Relaxed surfaces of Sr3ZnBe2Si3 (Cmcm)

Miller indices refer to the conventional cell with roughly a = 12.1 Å, b = 7.0 Å, c = 9.2 Å. A slab's termination, or an adsorbate's site, needn't be the most stable one. Unless it was free, the lattice is the bulk crystal's, which may come from another functional.

A (001) slab (16 Be, 24 Si, 24 Sr and 8 Zn atoms), relaxed in r2SCAN:
72
Lattice="7.1349 0 0 0 12.3565 0 0 0 33.6696" pbc="T T F"
Sr 0.098 0 8.087
Sr 0.107 4.123 8.063
Sr 0.107 8.234 8.063
Si 5.817 6.178 9.837
Zn 4.662 0 9.874
Si 5.962 2.127 9.893
Be 4.719 4.109 9.878
Be 4.719 8.248 9.878
Si 5.962 10.23 9.893
Zn 1.306 6.178 10.024
Be 1.243 2.053 10.058
Si 2.446 4.008 10.097
Si 2.446 8.348 10.097
Be 1.243 10.304 10.058
Si 2.277 0 10.193
Sr 3.602 6.178 12.244
Sr 7.092 0 12.295
Sr 3.591 2.056 12.273
Sr 7.124 4.116 12.265
Sr 7.124 8.24 12.265
Sr 3.591 10.3 12.273
Zn 2.369 0 14.539
Be 2.379 4.118 14.536
Si 1.286 6.178 14.541
Zn 5.952 6.178 14.549
Be 2.379 8.238 14.536
Si 4.851 0 14.577
Si 1.134 2.146 14.555
Be 5.951 2.064 14.559
Si 4.714 4.037 14.557
Si 4.714 8.319 14.557
Si 1.134 10.211 14.555
Be 5.951 10.292 14.559
Sr 0.002 0 16.849
Sr 3.564 2.062 16.825
Sr 0.003 4.117 16.845
Sr 3.566 6.178 16.821
Sr 0.003 8.24 16.845
Sr 3.564 10.295 16.825
Si 2.282 0 19.128
Zn 4.751 0 19.121
Be 1.188 2.06 19.134
Si 5.989 2.141 19.113
Si 2.433 4.032 19.115
Be 4.752 4.114 19.11
Zn 1.198 6.178 19.131
Si 5.851 6.178 19.093
Be 4.752 8.242 19.11
Si 2.433 8.324 19.115
Si 5.989 10.216 19.113
Be 1.188 10.297 19.134
Sr 7.1 0 21.425
Sr 3.578 2.062 21.405
Sr 7.111 4.122 21.396
Sr 3.61 6.178 21.375
Sr 7.111 8.234 21.396
Sr 3.578 10.294 21.405
Si 1.29 6.178 23.477
Zn 2.261 0 23.645
Si 1.121 2.17 23.572
Be 2.325 4.126 23.611
Be 2.325 8.231 23.611
Si 1.121 10.187 23.572
Si 4.885 0 23.833
Be 5.983 2.07 23.792
Si 4.741 4.052 23.777
Zn 6.04 6.178 23.796
Si 4.741 8.305 23.777
Be 5.983 10.287 23.792
Sr 3.46 2.056 25.607
Sr 3.47 6.178 25.583
Sr 3.46 10.301 25.607

A (001) slab (8 Be, 12 Si, 12 Sr and 4 Zn atoms), relaxed in r2SCAN with the first 18 atoms held:
36
Lattice="7.1349 0 0 -3.5674 6.1782 0 0 0 31.3859" pbc="T T F"
Sr 0 0 12.267
Sr 3.567 2.063 12.267
Sr 0 4.115 12.267
Zn 2.376 0 14.551
Si 4.852 0 14.551
Be -1.189 2.061 14.551
Si 1.141 2.143 14.551
Si 4.708 4.035 14.551
Be 2.379 4.117 14.551
Sr 0 0 16.835
Sr 3.567 2.063 16.835
Sr 0 4.115 16.835
Si 2.283 0 19.119
Zn 4.759 0 19.119
Si -1.141 2.143 19.119
Be 1.189 2.061 19.119
Si 2.427 4.035 19.119
Be 4.756 4.117 19.119
Sr 7.134 0 7.814
Sr 3.572 2.052 7.812
Sr 0.005 4.126 7.812
Si 2.279 0 9.948
Zn 4.759 0 9.941
Si -1.137 2.147 9.933
Be 1.19 2.06 9.936
Si 2.43 4.031 9.933
Be -2.377 4.118 9.936
Sr 0.018 0 21.475
Sr 3.556 2.052 21.477
Sr -0.012 4.126 21.477
Si 4.865 0 23.633
Si 1.132 2.156 23.655
Si 4.699 4.022 23.655
Zn 2.375 0 23.843
Be 5.944 2.06 23.779
Be 2.376 4.119 23.779

A (312) slab (16 Be, 24 Si, 24 Sr and 8 Zn atoms), relaxed in r2SCAN:
72
Lattice="11.5906 0 0 0.0008 12.3576 0 0 0 24.847" pbc="T T F"
Sr 4.819 2.045 7.927
Si 2.51 4.219 7.944
Si 2.482 12.25 7.919
Be 8.008 2.078 8.044
Sr 4.834 6.221 7.966
Be 8.023 6.158 8.048
Si 2.449 8.241 8.003
Sr 4.841 10.27 7.987
Zn 8.163 10.298 7.962
Sr 10.89 0.005 8.285
Sr 10.909 4.124 8.287
Sr 10.92 8.227 8.296
Si 7.601 4.119 8.448
Si 7.478 0.092 8.602
Si 7.506 8.144 8.622
Zn 1.718 2.056 8.685
Be 1.714 6.198 8.729
Be 1.704 10.279 8.721
Zn 6.001 4.119 10.415
Si 0.185 6.097 10.543
Be 6.016 8.251 10.467
Si 0.182 10.378 10.542
Be 6.01 12.341 10.452
Si 0.095 2.059 10.634
Sr 2.803 4.125 11.038
Sr 2.804 8.234 11.034
Sr 2.799 12.353 11.021
Sr 8.578 2.052 11.092
Sr 8.589 6.181 11.093
Sr 8.594 10.299 11.088
Si 5.401 10.297 11.304
Si 5.328 1.972 11.426
Si 5.336 6.265 11.432
Be 11.055 0.004 11.532
Be 11.061 4.116 11.534
Zn 11.061 8.236 11.546
Be 3.951 2.061 13.313
Be 3.957 6.173 13.315
Zn 3.952 10.298 13.301
Si 9.684 4.205 13.421
Si 9.676 12.27 13.415
Si 9.612 8.238 13.543
Sr 0.618 2.052 13.808
Sr 6.434 4.125 13.755
Sr 0.622 6.181 13.826
Sr 6.419 8.236 13.759
Sr 0.617 10.3 13.813
Sr 6.423 12.354 13.754
Si 3.326 4.117 14.213
Si 3.236 0.08 14.304
Si 3.239 8.156 14.305
Zn 9.01 2.058 14.432
Be 9.003 6.193 14.395
Be 8.996 10.284 14.38
Be 1.718 8.255 16.126
Be 1.708 12.336 16.118
Zn 1.703 4.121 16.162
Si 7.533 6.085 16.245
Si 7.507 10.39 16.225
Si 7.411 2.057 16.399
Sr 4.102 2.053 16.56
Sr 4.121 6.172 16.562
Sr 4.092 10.307 16.551
Be 6.989 0.018 16.799
Be 7.004 4.098 16.803
Si 0.972 10.294 16.844
Si 0.911 1.957 16.903
Sr 10.193 4.132 16.92
Si 0.94 6.284 16.928
Zn 6.849 8.237 16.885
Sr 10.172 8.265 16.86
Sr 10.178 12.314 16.881

A (310) slab (12 Be, 18 Si, 18 Sr and 6 Zn atoms), relaxed in r2SCAN:
54
Lattice="9.1348 0 0 0 12.3576 0 0 0 27.2926" pbc="T T F"
Zn 2.284 10.299 8.026
Be 2.284 2.084 8.11
Be 2.284 6.154 8.11
Si 2.284 4.119 8.714
Si 2.284 0.1 8.907
Si 2.284 8.139 8.908
Sr 4.712 2.052 10.046
Sr 8.99 2.052 10.046
Sr 4.705 6.203 10.061
Sr 8.997 6.203 10.061
Sr 4.701 10.278 10.078
Sr 9.001 10.278 10.078
Zn 2.284 4.121 11.203
Be 2.284 8.249 11.237
Be 2.284 12.343 11.228
Si 6.851 4.203 11.291
Si 6.851 12.271 11.296
Si 6.851 8.24 11.385
Si 2.284 10.296 12.279
Si 2.284 1.974 12.412
Si 2.284 6.264 12.418
Zn 6.851 2.06 12.538
Be 6.851 6.185 12.527
Be 6.851 10.29 12.528
Sr 0 -0.001 13.646
Sr 4.567 -0.001 13.646
Sr 0.011 4.125 13.643
Sr 4.557 4.125 13.643
Sr 4.578 8.231 13.649
Sr 9.124 8.231 13.649
Be 2.284 2.066 14.764
Be 2.284 6.171 14.765
Zn 2.284 10.296 14.755
Si 6.851 6.092 14.874
Si 6.851 10.382 14.88
Si 6.851 2.06 15.013
Si 2.284 4.116 15.908
Si 2.284 0.086 15.997
Si 2.284 8.154 16.001
Be 6.851 0.013 16.064
Be 6.851 4.107 16.056
Zn 6.851 8.235 16.089
Sr 0.134 2.079 17.215
Sr 4.433 2.079 17.215
Sr 0.138 6.153 17.232
Sr 4.43 6.153 17.232
Sr 0.145 10.304 17.247
Sr 4.423 10.304 17.247
Si 6.851 4.217 18.385
Si 6.851 12.256 18.385
Si 6.851 8.237 18.579
Be 6.851 6.202 19.182
Be 6.851 10.272 19.183
Zn 6.851 2.057 19.267

A (010) slab (12 Be, 18 Si, 18 Sr and 6 Zn atoms), relaxed in r2SCAN:
54
Lattice="9.1348 0 0 0 12.3565 0 0 0 27.2919" pbc="T T F"
Zn 6.851 0 8.028
Be 6.851 4.143 8.108
Be 6.851 8.213 8.108
Si 6.851 6.178 8.715
Si 6.851 2.16 8.907
Si 6.851 10.196 8.907
Sr 0.141 0 10.067
Sr 4.427 0 10.067
Sr 0.136 4.131 10.061
Sr 4.432 4.131 10.061
Sr 0.136 8.226 10.061
Sr 4.432 8.226 10.061
Be 6.851 2.051 11.227
Zn 6.851 6.178 11.213
Be 6.851 10.306 11.227
Si 2.284 2.141 11.296
Si 2.284 10.215 11.296
Si 2.284 6.178 11.382
Si 6.851 0 12.272
Si 6.851 4.035 12.418
Si 6.851 8.321 12.418
Zn 2.284 0 12.542
Be 2.284 4.126 12.527
Be 2.284 8.23 12.527
Sr 0 2.072 13.646
Sr 4.567 2.072 13.646
Sr 0 6.178 13.646
Sr 4.567 6.178 13.646
Sr 0 10.284 13.646
Sr 4.567 10.284 13.646
Zn 6.851 0 14.75
Be 6.851 4.126 14.765
Be 6.851 8.23 14.765
Si 2.284 4.035 14.874
Si 2.284 8.321 14.874
Si 2.284 0 15.019
Si 6.851 6.178 15.91
Si 6.851 2.141 15.996
Si 6.851 10.215 15.996
Be 2.284 2.051 16.064
Zn 2.284 6.178 16.079
Be 2.284 10.306 16.064
Sr 4.708 0 17.225
Sr 8.994 0 17.225
Sr 4.703 4.131 17.231
Sr 8.999 4.131 17.231
Sr 4.703 8.226 17.231
Sr 8.999 8.226 17.231
Si 2.284 2.16 18.385
Si 2.284 10.196 18.385
Si 2.284 6.178 18.577
Be 2.284 4.143 19.184
Be 2.284 8.213 19.184
Zn 2.284 0 19.263

A (311) slab (16 Be, 24 Si, 24 Sr and 8 Zn atoms), relaxed in r2SCAN with the first 27 atoms held:
72
Lattice="11.591 0 0 -5.0032 10.4552 0 0 0 28.6878" pbc="T T F"
Si 3.294 0.36 12.314
Si 5.49 3.746 12.449
Si 7.775 7.372 12.449
Sr 6.588 0.722 12.678
Sr 8.784 4.202 12.684
Sr -0.611 7.69 12.681
Si 9.881 1.178 12.913
Si 2.594 8.007 12.913
Si 0.486 4.564 13.048
Be -0.276 2.61 14.064
Be 1.92 6.094 14.066
Zn 4.118 9.581 14.066
Sr 2.988 2.99 14.339
Sr 5.184 6.47 14.346
Sr -4.211 9.958 14.342
Be 6.252 3.367 14.618
Be -3.143 6.85 14.62
Zn -0.948 10.334 14.618
Si 7.686 4.896 15.637
Si 5.579 1.453 15.771
Si -1.709 8.283 15.772
Sr 8.784 1.771 16.004
Sr -0.611 5.258 16
Sr 1.585 8.738 16.007
Si 0.398 2.088 16.236
Si 2.682 5.714 16.236
Si 4.878 9.1 16.37
Sr 2.844 8.024 7.884
Zn 2.01 1.162 8.273
Be 4.21 4.647 8.374
Be 6.423 8.123 8.379
Si 5.475 6.286 8.882
Si 3.469 2.797 9.117
Si -3.81 9.583 9.11
Sr 6.726 2.981 9.191
Sr -2.595 6.538 9.154
Sr -0.493 10.069 9.336
Si 0.515 7.137 9.688
Si 7.635 0.013 9.771
Si 9.67 3.524 9.793
Be 9.08 1.558 10.741
Zn -0.283 5.057 10.705
Be 1.917 8.545 10.811
Sr 0.696 1.988 10.978
Sr 2.914 5.427 11.058
Sr 5.145 8.993 11.05
Be 4.092 2.279 11.302
Zn 6.302 5.769 11.261
Be -3.088 9.261 11.297
Be 11.273 0.174 17.384
Zn 1.887 3.693 17.409
Be 4.077 7.181 17.367
Sr 3.03 0.525 17.584
Sr 5.28 4.034 17.611
Sr 7.427 7.438 17.601
Be 6.26 0.938 17.899
Be -0.95 7.899 17.896
Zn 8.466 4.404 17.995
Si 7.727 2.296 19.008
Si -1.554 5.989 19.015
Si 0.438 9.473 18.989
Sr 1.478 6.422 19.398
Sr 3.657 9.824 19.373
Sr -0.726 2.879 19.528
Si 4.687 6.65 19.549
Si -4.493 10.255 19.616
Si 2.662 3.156 19.782
Be 3.945 4.784 20.274
Be 1.949 1.216 20.405
Zn 6.199 8.213 20.374
Sr 5.344 1.602 20.817
Sr -1.923 8.475 20.803

A (112) slab (12 Be, 18 Si, 18 Sr and 6 Zn atoms), relaxed in r2SCAN:
54
Lattice="7.1342 0 0 -0.0013 15.3673 0 0 0 26.518" pbc="T T F"
Si 5.978 12.064 7.858
Be 0.706 11.057 7.989
Sr 7.05 14.878 8.287
Sr 3.61 7.432 8.473
Zn 4.922 10.192 8.879
Si 1.115 2.615 9.039
Si 2.332 10.092 9.062
Be 6.212 2.155 9.344
Sr 3.521 13.106 9.451
Sr 0.075 5.457 9.724
Zn 2.335 0.786 10.13
Si 4.791 0.774 10.235
Si 6.016 8.346 10.216
Be 1.188 8.44 10.157
Sr 3.571 3.724 10.835
Sr 0.002 11.495 10.883
Si 2.458 6.78 11.303
Be 5.931 14.45 11.333
Be 4.784 6.747 11.378
Si 1.134 14.41 11.367
Sr 3.577 9.799 12.003
Sr 0.013 2.115 12.197
Si 4.667 12.888 12.548
Be 2.377 12.818 12.573
Zn 1.222 5.101 12.66
Si 5.847 5.129 12.653
Sr 3.568 0.461 13.259
Sr 0 8.145 13.259
Be 4.757 3.472 13.945
Si 1.287 11.161 13.865
Zn 5.913 11.189 13.858
Si 2.467 3.402 13.97
Sr 7.121 14.175 14.321
Sr 3.557 6.491 14.515
Be 2.351 9.543 15.14
Be 1.203 1.84 15.185
Si 6 1.88 15.151
Si 4.676 9.51 15.215
Sr 7.133 4.795 15.635
Sr 3.563 12.566 15.683
Si 2.344 0.149 16.283
Si 1.119 7.944 16.302
Zn 4.801 0.137 16.388
Be 5.947 7.85 16.361
Sr 7.059 10.833 16.794
Sr 3.613 3.184 17.067
Be 0.923 14.135 17.174
Si 4.802 6.198 17.456
Si 6.019 13.675 17.479
Zn 2.213 6.098 17.639
Sr 3.525 8.858 18.045
Sr 0.084 1.412 18.231
Be 6.428 5.233 18.529
Si 1.156 4.226 18.66

A (021) slab (16 Be, 24 Si, 24 Sr and 8 Zn atoms), relaxed in r2SCAN with the first 27 atoms held:
72
Lattice="11.5906 0 0 5.0041 10.4547 0 0 0 28.4154" pbc="T T F"
Si 4.697 2.959 12.318
Si 14.092 6.345 12.453
Si 11.808 9.972 12.453
Sr 12.992 3.322 12.685
Sr 10.799 6.803 12.685
Sr 8.606 10.285 12.685
Si 9.79 3.635 12.916
Si 7.506 7.261 12.916
Si 0.306 0.193 13.051
Be 10.462 1.725 14.069
Zn 8.268 5.209 14.067
Be 6.072 8.692 14.069
Sr 7.201 2.098 14.346
Sr 5.001 5.59 14.346
Sr 14.399 9.071 14.346
Zn 3.935 2.479 14.625
Be 13.331 5.963 14.623
Be 11.134 9.45 14.623
Si 11.896 7.495 15.642
Si 4.697 0.426 15.776
Si 2.412 4.053 15.776
Sr 1.404 0.884 16.008
Sr 10.801 4.366 16.008
Sr 8.601 7.858 16.008
Si 9.701 1.342 16.239
Si 5.399 8.171 16.239
Si 7.506 4.729 16.374
Sr 9.419 3.532 7.849
Sr 7.253 6.971 7.849
Sr 0.058 0.036 7.869
Zn 6.269 3.95 8.114
Be 8.282 0.346 8.381
Be 3.888 7.321 8.381
Si 14.076 8.868 8.936
Si 6.843 1.786 9.101
Si 4.565 5.401 9.101
Sr 3.582 2.257 9.261
Sr 12.917 5.711 9.275
Sr 10.728 9.185 9.275
Si 11.862 2.696 9.6
Si 7.554 9.536 9.6
Si 9.702 6.113 9.705
Zn 1.065 0.671 10.78
Be 10.449 4.156 10.766
Be 8.26 7.631 10.766
Sr 9.408 1.075 11.102
Sr 7.222 4.55 11.059
Sr 5.032 8.021 11.102
Be 6.091 1.406 11.31
Be 3.898 4.887 11.31
Zn 13.289 8.372 11.298
Be 8.329 2.822 17.415
Be 6.141 6.294 17.415
Zn 15.535 9.787 17.434
Sr 4.957 3.123 17.731
Sr 14.391 6.609 17.735
Sr 12.174 10.128 17.735
Be 3.915 0.066 17.948
Be 1.75 3.503 17.948
Zn 11.16 7.031 17.984
Si 2.444 1.54 18.792
Si 11.904 4.948 18.849
Si 9.602 8.602 18.849
Sr 8.778 5.53 19.428
Sr 11.007 2.039 19.467
Sr 6.591 9.048 19.467
Si 7.756 2.336 19.603
Si 5.456 5.987 19.603
Si 14.841 9.35 19.776
Be 8.524 0.475 20.349
Be 4.109 7.484 20.349
Zn 6.27 3.95 20.433
